Relaxed structures: F-43m CdTe(110) on Fm-3m RbI(110)

4 cells of CdTe(110) on 3 of RbI(110), with [1-10] along [1-1-2]; the film is strained by −2.9% and −2.9% in the plane and +3.1% along its normal. The learned potential PET-MAD placed the film on the substrate, for up to three pairs of terminations. DFT then relaxed up to 6 Å on each side of the interface, with the rest of the substrate held and the rest of the film rigid, and the same atoms of each slab alone.

The interface (40 Cd, 21 I, 21 Rb and 40 Te atoms), relaxed in r2SCAN+rVV10:
122
Lattice="5.1726 7.3152 0 -10.3452 7.3152 0 0 0 53.76" pbc="T T F"
I -5.172 3.662 6.734
I 0.001 3.662 6.734
I -5.172 10.977 6.734
Rb 0.002 0 6.809
Rb -5.171 7.315 6.809
Rb 0.002 7.315 6.809
I -7.76 7.319 9.249
I -2.588 7.319 9.249
I 2.585 7.319 9.249
Rb -2.583 3.661 9.259
Rb 2.589 3.661 9.259
Rb -2.583 10.976 9.259
Rb 0 0 11.88
I -5.173 3.658 11.88
I 0 3.658 11.88
Rb -5.173 7.315 11.88
Rb 0 7.315 11.88
I -5.173 10.973 11.88
Rb -2.586 3.658 14.467
Rb 2.586 3.658 14.467
I -7.759 7.315 14.467
I -2.586 7.315 14.467
I 2.586 7.315 14.467
Rb -2.586 10.973 14.467
Rb 0 0 17.053
I -5.173 3.658 17.053
I 0 3.658 17.053
Rb -5.173 7.315 17.053
Rb 0 7.315 17.053
I -5.173 10.973 17.053
Rb -2.627 10.928 19.515
Rb -2.537 3.643 19.646
I -2.563 7.256 19.599
I -7.8 7.311 19.666
I 2.636 7.292 19.712
Rb 2.551 3.629 19.785
I -0.08 10.986 21.878
Rb -5.135 7.169 22.132
Rb -0.032 7.533 22.135
I -5.043 10.65 22.075
Rb -5.12 14.206 22.211
I -0.172 4.038 22.6
Te 3.508 5.24 25.142
Te -4.037 5.219 25.227
Te -1.538 8.786 25.241
Cd 0.963 4.085 25.325
Te -9.205 8.618 25.274
Cd -1.269 11.428 25.931
Cd 3.815 7.802 26.098
Cd -3.923 7.797 26.16
Cd -5.779 11.805 27.604
Cd -2.97 4.51 27.725
Te -0.261 5.156 27.683
Cd -0.48 7.951 27.713
Cd -8.219 7.951 27.772
Te -3.02 12.471 27.805
Te -5.631 9 27.899
Te 2.134 9.002 27.887
Te 0.933 1.559 30.147
Cd 0.865 4.351 30.149
Te -4.24 5.216 30.147
Te 3.519 5.216 30.147
Cd -4.307 8.009 30.149
Cd 3.451 8.009 30.149
Te -1.654 8.874 30.147
Cd -1.721 11.666 30.149
Cd -3.014 4.351 32.529
Te -0.361 5.216 32.527
Cd -8.187 8.009 32.529
Cd -0.428 8.009 32.529
Te -5.533 8.874 32.527
Te 2.226 8.874 32.527
Cd -5.601 11.666 32.529
Te -2.947 12.531 32.527
Te 0.933 1.559 34.907
Cd 0.865 4.351 34.908
Te -4.24 5.216 34.907
Te 3.519 5.216 34.907
Cd -4.307 8.009 34.908
Cd 3.451 8.009 34.908
Te -1.654 8.874 34.907
Cd -1.721 11.666 34.908
Cd -3.014 4.351 37.288
Te -0.361 5.216 37.287
Cd -8.187 8.009 37.288
Cd -0.428 8.009 37.288
Te -5.533 8.874 37.287
Te 2.226 8.874 37.287
Cd -5.601 11.666 37.288
Te -2.947 12.531 37.287
Te 0.933 1.559 39.667
Cd 0.865 4.351 39.668
Te -4.24 5.216 39.667
Te 3.519 5.216 39.667
Cd -4.307 8.009 39.668
Cd 3.451 8.009 39.668
Te -1.654 8.874 39.667
Cd -1.721 11.666 39.668
Cd -3.014 4.351 42.048
Te -0.361 5.216 42.047
Cd -8.187 8.009 42.048
Cd -0.428 8.009 42.048
Te -5.533 8.874 42.047
Te 2.226 8.874 42.047
Cd -5.601 11.666 42.048
Te -2.947 12.531 42.047
Te 0.876 1.597 44.356
Te -4.296 5.254 44.356
Te 3.462 5.254 44.356
Te -1.71 8.912 44.356
Cd 0.789 4.403 44.519
Cd -4.383 8.061 44.519
Cd 3.375 8.061 44.519
Cd -1.797 11.719 44.519
Cd -2.613 4.076 46.191
Cd -7.786 7.733 46.191
Cd -0.027 7.733 46.191
Cd -5.2 11.391 46.191
Te -0.208 5.117 47.037
Te -5.38 8.775 47.037
Te 2.378 8.775 47.037
Te -2.794 12.432 47.037

The strained slab of F-43m CdTe(110) alone (40 Cd and 40 Te atoms), relaxed in r2SCAN+rVV10:
80
Lattice="5.1726 7.3152 0 -10.3452 7.3152 0 0 0 35.84" pbc="T T F"
Te -4.122 5.127 6.986
Te -9.296 8.784 6.986
Te -1.536 8.785 6.986
Te -6.709 12.442 6.985
Cd 1.245 4.074 7.828
Cd -3.927 7.733 7.829
Cd 3.831 7.732 7.829
Cd -1.341 11.39 7.828
Cd -3.107 4.406 9.49
Cd -8.281 8.063 9.49
Cd -0.521 8.064 9.49
Cd -5.694 11.72 9.49
Te -0.429 5.256 9.663
Te -5.602 8.913 9.663
Te 2.157 8.913 9.663
Te -3.015 12.57 9.663
Te 0.921 1.556 11.971
Cd 0.854 4.348 11.973
Te -4.251 5.213 11.971
Te 3.508 5.213 11.971
Cd -4.319 8.006 11.973
Cd 3.44 8.006 11.973
Te -1.665 8.871 11.971
Cd -1.732 11.663 11.973
Cd -3.026 4.348 14.352
Te -0.372 5.213 14.351
Cd -8.198 8.006 14.352
Cd -0.439 8.006 14.352
Te -5.544 8.871 14.351
Te 2.215 8.871 14.351
Cd -5.612 11.663 14.352
Te -2.958 12.528 14.351
Te 0.921 1.556 16.731
Cd 0.854 4.348 16.732
Te -4.251 5.213 16.731
Te 3.508 5.213 16.731
Cd -4.319 8.006 16.732
Cd 3.44 8.006 16.732
Te -1.665 8.871 16.731
Cd -1.732 11.663 16.732
Cd -3.026 4.348 19.112
Te -0.372 5.213 19.111
Cd -8.198 8.006 19.112
Cd -0.439 8.006 19.112
Te -5.544 8.871 19.111
Te 2.215 8.871 19.111
Cd -5.612 11.663 19.112
Te -2.958 12.528 19.111
Te 0.921 1.556 21.491
Cd 0.854 4.348 21.492
Te -4.251 5.213 21.491
Te 3.508 5.213 21.491
Cd -4.319 8.006 21.492
Cd 3.44 8.006 21.492
Te -1.665 8.871 21.491
Cd -1.732 11.663 21.492
Cd -3.026 4.348 23.872
Te -0.372 5.213 23.87
Cd -8.198 8.006 23.872
Cd -0.439 8.006 23.872
Te -5.544 8.871 23.87
Te 2.215 8.871 23.87
Cd -5.612 11.663 23.872
Te -2.958 12.528 23.87
Te 0.865 1.594 26.18
Te -4.308 5.251 26.18
Te 3.451 5.251 26.18
Te -1.721 8.909 26.18
Cd 0.778 4.401 26.343
Cd -4.395 8.058 26.343
Cd 3.364 8.058 26.343
Cd -1.808 11.716 26.343
Cd -2.624 4.073 28.014
Cd -7.797 7.73 28.014
Cd -0.038 7.73 28.014
Cd -5.211 11.388 28.014
Te -0.219 5.114 28.861
Te -5.392 8.772 28.861
Te 2.367 8.772 28.861
Te -2.805 12.429 28.861
